Relaxed structures from a DFT study of an O vacancy near the interface of amorphous HfO2 on amorphous InGaZn4O7

They can include metastable forms and reference structures, such as a clean host or a free molecule. Learned potentials proposed many of the starting structures, and made any amorphous part.

A periodic cell (Ga22Hf80In22O313Zn88, charge +2), relaxed in HSE06:
525
Lattice="11 11 0 -11 11 0 0 0 26.5684" pbc="T T T"
O -6.623 8.643 0.131
O 4.345 8.667 0.413
O 0.112 7.215 0.583
O 2.951 17.491 0.646
O -0.055 18.132 0.557
O 3.006 6.514 0.664
In 1.476 2.512 0.848
In 1.408 13.551 0.835
Zn 2.385 8.392 0.934
O -4.242 8.965 0.901
O 6.746 8.998 0.929
O -1.339 9.505 0.875
O -1.289 20.507 0.876
Zn 0.048 10.859 0.974
Zn 0.161 21.794 1.045
Zn -3.657 7.105 1.104
Zn -3.669 18.131 1.123
O -4.839 5.557 1.322
O -4.852 16.588 1.316
O 1.402 4.492 1.433
Zn -8.157 8.366 1.43
Zn -5.172 12.852 1.45
Zn 5.933 12.864 1.418
O -9.147 9.966 1.494
O 1.716 10.016 1.523
O -5.829 11.007 1.527
O 5.113 11.102 1.46
O 1.287 15.503 1.46
In -3.075 10.534 1.577
In 8.003 10.52 1.558
Zn 4.311 5.655 1.855
O -0.143 1.601 2.007
Zn 3.25 11.065 2.035
O -0.205 12.617 1.984
Zn 4.405 17.026 1.97
Zn -0.834 7.953 2.186
Zn -7.682 11.046 2.163
Zn -0.837 18.914 2.189
O 7.814 12.444 2.261
O -3.279 12.464 2.331
Zn 5.438 9.352 2.385
O 2.585 12.85 2.447
Zn -5.477 9.128 2.471
O -8.397 12.842 2.489
O -5.795 14.431 2.47
O 5.386 14.253 2.616
O -2.111 4.127 2.681
Zn -4.096 4.397 2.711
O -2.161 15.117 2.702
Zn -4.134 15.406 2.717
Ga -1.704 2.368 2.755
O -2.555 7.235 2.78
Ga -1.753 13.359 2.774
O -2.582 18.236 2.79
O -6.784 7.81 2.877
Zn 1.458 5.202 3.171
Zn 1.459 16.185 3.21
O 7.025 9.948 3.538
O 3.438 5.578 3.597
O -3.948 9.927 3.559
O 3.437 16.421 3.614
Zn 0.963 1.829 3.717
O 0.094 6.461 3.7
Zn 0.957 12.829 3.688
In 3.698 14.204 3.709
O 0.092 17.495 3.673
O 4.082 10.226 3.809
In -7.305 14.157 3.772
O -0.705 9.142 3.933
O -0.751 20.158 3.916
O -7.03 10.588 4.022
In -1.971 5.686 4.133
In -1.974 16.692 4.138
O 1.726 3.556 4.403
Zn -2.794 8.643 4.419
Zn 8.183 8.65 4.4
Zn -5.216 11.184 4.382
Zn 5.76 11.175 4.408
O 1.705 14.516 4.407
O -1.046 1.869 4.489
O -1.034 12.837 4.486
O -3.915 4.838 4.643
O 2.24 8.212 4.556
O -3.943 15.87 4.629
Ga 3.617 18.047 4.598
O 2.176 19.339 4.603
Zn -0.857 10.91 4.718
Zn 10.121 10.926 4.726
Ga 0.415 7.916 4.782
Ga 0.387 18.941 4.783
Ga 3.426 6.78 5.022
O 1.383 11.26 5.039
O 4.958 12.982 4.998
O -5.958 13.075 4.999
Ga 2.797 9.922 5.081
O -9.737 11.296 5.094
Ga -8.274 10.019 5.176
Zn 6.307 14.313 5.466
Zn -4.611 14.35 5.527
O 5.026 7.367 5.643
O -2.718 7.17 5.664
O -5.951 7.369 5.702
O -2.743 18.177 5.668
Zn 0.961 4.607 5.896
O -0.999 4.92 5.879
Zn 1.039 15.662 5.905
O -0.97 15.929 5.86
Zn -1.487 3.02 6.099
Zn -4.493 6.108 6.089
O -2.1 10.387 6.102
O 8.883 10.4 6.108
Zn -1.412 14.024 6.106
Zn -4.488 17.137 6.102
O 2.355 5.95 6.343
O 2.358 17.066 6.284
O -4.991 10.845 6.367
O 5.987 10.798 6.377
O 0.121 7.887 6.591
Ga 1.231 12.302 6.605
O 0.058 18.914 6.581
Ga 1.175 1.312 6.662
O -3.22 13.399 6.728
O 7.726 13.38 6.718
Zn 5.295 8.925 6.834
Zn -5.652 8.968 6.76
O 3.307 9.516 6.832
Zn -6.327 12.299 6.752
Zn 4.682 12.276 6.784
O 0.439 2.953 6.927
O -7.695 9.507 6.884
Ga -3.312 11.487 6.933
Ga 7.655 11.468 6.946
O 0.488 13.946 6.894
O -5.668 15.487 6.898
O 5.335 15.462 6.874
In -1.565 6.549 7.331
In -1.553 17.548 7.323
Zn -0.808 9.545 7.357
O -8.147 12.126 7.393
O 2.868 12.118 7.411
Zn -0.846 20.545 7.37
Zn 3.694 16.277 7.49
Zn 3.707 5.189 7.638
Zn 1.958 18.617 7.577
O 0.108 0.262 7.721
Zn 1.875 7.567 7.72
O 0.13 11.271 7.667
O -3.391 5.516 7.979
O -3.394 16.518 7.979
O -4.662 8.335 8.359
O 6.244 8.287 8.417
In 6.562 14.644 8.421
In -4.424 14.66 8.443
Ga -8.335 10.438 8.473
Ga 2.682 10.442 8.459
O -5.768 13.024 8.493
O 5.247 12.995 8.508
Zn 0.613 3.867 8.727
O -0.289 5.591 8.72
O -1.616 8.377 8.732
O -3.316 11.25 8.739
O 7.679 11.222 8.75
Zn 0.648 14.87 8.696
O -0.321 16.555 8.716
O -1.638 19.37 8.749
O 3.428 6.846 8.807
O 1.46 20.069 8.843
O 1.451 9.104 8.863
O 2.608 15.139 8.895
O 3.493 17.883 8.856
O 2.577 4.116 8.975
Zn -7.687 13.322 9.224
Zn 3.319 13.346 9.206
Ga 0.249 0.903 9.45
Ga 0.253 11.914 9.405
Zn -6.369 8.343 9.472
In -4.261 6.445 9.618
O -6.805 10.244 9.599
O 4.183 10.217 9.615
Zn -5.255 11.527 9.597
Zn 5.738 11.501 9.626
In -4.259 17.476 9.617
Zn 4.552 8.282 9.69
O -0.326 2.571 9.813
In -3.312 9.338 9.797
In 7.693 9.328 9.836
O -8.949 11.758 9.824
O 2.046 11.77 9.81
O -0.309 13.58 9.788
O -5.668 15.926 10.041
O 5.35 15.889 10.017
In -0.103 8.957 10.289
O -0.903 10.889 10.348
In -0.078 19.923 10.289
O 10.118 10.866 10.388
Zn -2.744 12.35 10.425
Zn 8.263 12.354 10.426
O -3.653 14.121 10.405
O 7.379 14.129 10.393
In 3.3 16.503 10.45
In 3.287 5.534 10.493
Ga -0.712 5.932 10.457
Ga -0.71 16.909 10.452
O -2.556 6.115 10.868
O -4.932 7.977 10.855
O 6.218 8.034 10.928
O -2.557 17.103 10.858
O 4.073 13.096 11.035
O 0.541 18.111 11.047
O 0.512 7.154 11.053
O -4.099 10.982 11.082
O 6.928 10.999 11.102
O -6.942 13.104 11.058
Zn 5.576 14.348 11.359
Zn -5.445 14.36 11.375
O -2.068 8.875 11.476
In -7.659 10.977 11.541
In 3.32 11.015 11.534
O -2.015 19.858 11.496
Zn -2.552 4.266 11.628
O 3.738 7.318 11.6
Zn -2.566 15.264 11.626
O -0.53 4.566 11.699
Zn -0.223 13.622 11.749
O -0.568 15.549 11.704
Zn -0.24 2.624 11.773
O -9.392 9.813 11.94
O 1.561 9.897 11.955
Zn 2.028 8.043 12.128
O 2.305 15.611 12.075
O 3.715 17.909 12.069
O 2.401 4.7 12.187
Zn -1.563 10.632 12.23
Zn 9.434 10.621 12.245
Zn 2.053 18.956 12.166
O -1.917 12.604 12.277
O 9.086 12.607 12.298
Zn -8.25 13.685 12.418
Zn 2.755 13.69 12.413
Zn -2.682 7.39 12.548
Zn -2.721 18.382 12.521
Ga -5.827 7.942 12.57
Ga 5.173 8.022 12.597
O -6.277 9.726 12.577
O 4.734 9.821 12.613
Zn -4.625 10.78 12.936
O 1.029 1.853 12.971
Zn 6.403 10.826 12.954
O 1.017 12.875 12.987
Zn 0.564 5.484 13.09
Zn 0.551 16.452 13.071
O -5.856 15 13.197
O 5.155 15.025 13.161
O -4.443 7.035 13.418
O 6.52 7.016 13.415
O -7.252 11.923 13.459
O 3.7 11.999 13.455
O -2.816 15.097 13.547
O -2.799 4.12 13.552
Zn 3.492 16.139 13.61
O 1.454 7.157 13.735
Zn -9.942 10.854 13.693
Zn 1.041 10.902 13.714
Zn 3.49 4.962 13.83
O -4.451 12.605 13.794
O 6.558 12.645 13.795
Ga -2.727 13.272 13.849
O 1.382 18.127 13.777
O -1.409 6.671 13.87
O -0.797 9.982 13.869
Ga 8.288 13.294 13.869
O -1.469 17.663 13.88
O -0.794 20.982 13.89
Zn -4.495 5.092 13.972
Zn -4.496 16.084 13.964
Zn -0.224 8.142 14.318
O -3.833 9.594 14.291
O 7.173 9.588 14.277
Zn -0.27 19.119 14.329
O 2.935 3.13 14.437
O 2.962 14.246 14.423
O -0.063 4.289 14.641
O 4.5 8.156 14.629
Zn -6.915 10.245 14.61
Zn 4.064 10.306 14.588
O -0.07 15.285 14.648
O -6.48 8.204 14.73
Hf -6.184 13.196 14.704
Hf 4.813 13.266 14.671
O -8.806 9.726 14.9
O 2.198 9.752 14.916
Hf 1.091 2.671 15.001
Hf 1.146 13.719 14.989
O -1.705 12.52 15.173
O 9.334 12.56 15.189
Hf -1.707 5.285 15.361
Hf 2.583 7.725 15.416
Hf -2.253 10.33 15.373
Hf 8.742 10.328 15.375
Hf -1.724 16.27 15.353
O 3.116 16.777 15.435
Hf 2.568 18.724 15.425
O 3.051 5.752 15.523
Hf 6.51 7.839 15.513
Hf -4.492 7.855 15.529
O -3.721 5.911 15.611
O -10.035 11.833 15.591
O 0.977 11.885 15.611
O -3.739 16.89 15.609
O -6.218 11.668 16.034
O 4.771 11.707 16.001
O -5.948 14.76 16.05
O 5.123 14.789 16.034
O 0.646 7.933 16.135
O -2.519 8.352 16.113
O -2.535 19.349 16.108
O -2.787 3.785 16.24
O -2.809 14.762 16.223
O 0.634 18.968 16.163
O 7.54 11.485 16.531
O -0.731 10.004 16.607
O -3.444 11.445 16.575
O -0.772 21.008 16.642
O 1.793 3.295 16.819
O 1.832 14.334 16.823
Hf -9.701 10.269 16.871
Hf 1.32 10.294 16.872
O -5.611 6.564 17.023
O 5.39 6.582 17.01
O -5.122 9.093 17.023
O 5.846 9.117 16.961
Hf 3.398 15.64 17.101
O -1.18 17.038 17.138
Hf 3.356 4.599 17.189
O -1.168 6.04 17.152
O 2.912 8.75 17.19
O -8.104 8.761 17.2
Hf -2.258 13.072 17.205
Hf 8.738 13.083 17.222
Hf -4.399 4.729 17.374
Hf -4.415 15.692 17.363
Hf -0.901 8.056 17.451
Hf -0.919 19.045 17.468
Hf 5.85 11.076 17.64
Hf -5.14 11.054 17.685
O -0.755 3.516 18.082
O -9.075 11.695 18.081
O 1.945 11.715 18.086
O -0.758 14.511 18.05
Hf -6.528 7.921 18.195
Hf 4.489 7.923 18.189
O -0.852 1.045 18.304
O -0.856 12.031 18.302
O -3.768 13.81 18.307
O 7.25 13.869 18.328
O 2.977 17.217 18.311
O 3.004 6.219 18.37
Hf 0.898 2.297 18.529
Hf 0.905 13.317 18.515
O -6.114 15.239 18.517
O 4.885 15.261 18.491
O 0.338 9.391 18.641
O -3.334 16.745 18.716
O 0.3 20.404 18.66
O -3.314 5.812 18.759
O -2.232 8.654 18.929
O 4.742 9.884 18.946
O -2.27 19.659 18.92
O -6.274 9.87 18.975
O -3.522 11.235 19.043
O 7.497 11.284 18.995
O 2.33 3.798 19.207
Hf -1.449 5.095 19.202
O -5.911 12.474 19.232
O 5.098 12.493 19.202
O 2.31 14.794 19.238
Hf -1.475 16.084 19.181
O 0.341 6.871 19.39
O 0.318 17.88 19.363
Hf -1.639 10.6 19.57
Hf 9.363 10.601 19.56
O -5.357 7.422 19.841
O 5.662 7.465 19.86
Hf 1.876 5.678 20.105
Hf -6.814 14.21 20.113
Hf 4.184 14.236 20.081
Hf 1.858 16.683 20.07
Hf -3.333 7.678 20.298
Hf -3.807 12.957 20.302
Hf 7.202 12.98 20.291
O -2.359 3.628 20.393
Hf 7.668 7.744 20.353
Hf 1.063 8.742 20.374
O -2.366 14.607 20.361
Hf 1.056 19.753 20.374
O 0.627 1.999 20.539
O 2.388 10.299 20.549
Hf 4.336 10.975 20.522
O 0.609 12.994 20.52
O 2.771 7.571 20.644
O -8.612 10.296 20.564
Hf -6.653 10.953 20.565
O 2.767 18.574 20.604
O -0.079 15.675 20.732
O -0.053 4.674 20.755
O 8.971 12.111 20.846
O -1.999 6.4 20.934
O -2.029 12.101 20.854
O -2.039 17.4 20.926
O -0.124 10.317 21.06
O -5.098 14.395 21.113
O 5.898 14.396 21.111
O -0.126 21.337 21.066
O 3.579 4.982 21.209
O -7.681 12.647 21.196
O 3.314 12.663 21.152
O 3.59 16.018 21.177
O -2.637 9.493 21.307
O 8.364 9.511 21.284
O -4.85 11.507 21.444
O 6.149 11.508 21.423
Hf -1.002 2.719 21.582
Hf -1.017 13.722 21.57
Hf -6.308 7.378 21.669
Hf 4.686 7.412 21.681
Hf -9.43 11.687 21.837
Hf 1.572 11.705 21.806
O -6.285 9.43 21.902
O 4.676 9.474 21.894
O -0.035 7.974 22.115
O -0.071 18.995 22.089
O -4.283 7.97 22.172
O 6.68 8.047 22.233
O 1.427 5.962 22.349
O 1.402 16.962 22.299
Hf -0.75 5.879 22.445
Hf -0.759 16.881 22.427
O 5.744 5.897 22.648
O -5.264 5.877 22.668
Hf -4.409 10.03 22.721
O -3.13 13.536 22.67
O 7.859 13.519 22.692
Hf -1.125 9.849 22.847
Hf 9.842 9.875 22.843
Hf 6.486 10.105 22.77
O -0.144 12.157 22.945
O -0.163 1.161 22.953
O 1.776 3.323 23.029
O -9.337 9.726 23.014
O 1.65 9.721 23.013
O 1.767 14.319 22.99
Hf -4.442 15.071 22.953
Hf 6.554 15.066 22.958
Hf 2.994 15.736 23.134
O -0.687 3.931 23.207
Hf 3.012 4.727 23.172
O -0.697 14.941 23.191
O -2.707 5.497 23.425
O 3.581 7.344 23.381
O -2.726 16.503 23.435
O 3.552 18.264 23.356
Hf 1.549 7.714 23.507
Hf 1.52 18.721 23.47
O -2.716 10.877 23.564
O 8.236 10.886 23.564
O -6.349 14.492 23.638
O 4.634 14.487 23.632
O 2.37 12.028 23.749
O -2.156 8.272 23.83
O -8.664 12.018 23.788
O -2.222 19.31 23.829
Hf -3.881 7.07 24.104
Hf -3.886 18.068 24.099
O 5.699 11.526 24.237
O -5.273 11.593 24.236
Hf 0.561 2.482 24.483
O -4.944 8.888 24.508
Hf 0.546 13.509 24.459
O -0.052 17.727 24.486
O 0.007 6.721 24.551
O 5.784 8.755 24.63
Hf -3.236 12.508 24.644
O -0.191 9.65 24.747
Hf 7.776 12.527 24.657
O -0.22 20.666 24.721
Hf -6.945 12.892 24.838
Zn -1.85 4.157 24.891
O 2.552 5.776 24.887
Hf 1.814 10.495 24.949
Hf 4.032 12.927 24.86
Zn -1.854 15.143 24.887
O 2.462 16.692 24.865
Hf -9.163 10.439 24.997
O -3.805 14.581 24.952
O 7.192 14.594 24.959
O -1.453 2.107 25.121
O -1.456 13.113 25.091
O -5.398 6.147 25.27
O 5.603 6.09 25.27
O 2.215 8.483 25.345
O 2.143 19.419 25.283
Hf -7.094 7.185 25.469
Hf 4.057 7.296 25.471
O 2.41 2.925 25.611
O 2.402 13.908 25.612
Hf -1.156 19.107 25.646
O 0.003 4.122 25.748
Hf -1.144 8.101 25.667
O -7.338 11.04 25.747
O -0.004 15.114 25.742
O 3.625 11.043 25.763
O -2.769 6.958 25.929
O -2.826 18.022 25.929
O 0.793 11.922 26.014
O 0.822 0.89 26.05
Hf -5.442 10.196 26.05
Hf 5.521 10.224 26.092
Zn -5.067 15.392 26.238
Zn 5.919 15.428 26.247
O -3.709 11.386 26.306
O 7.266 11.369 26.297
Hf 1.136 5.648 26.352
O -5.88 13.606 26.359
O 5.138 13.619 26.35
Hf 1.088 16.669 26.392
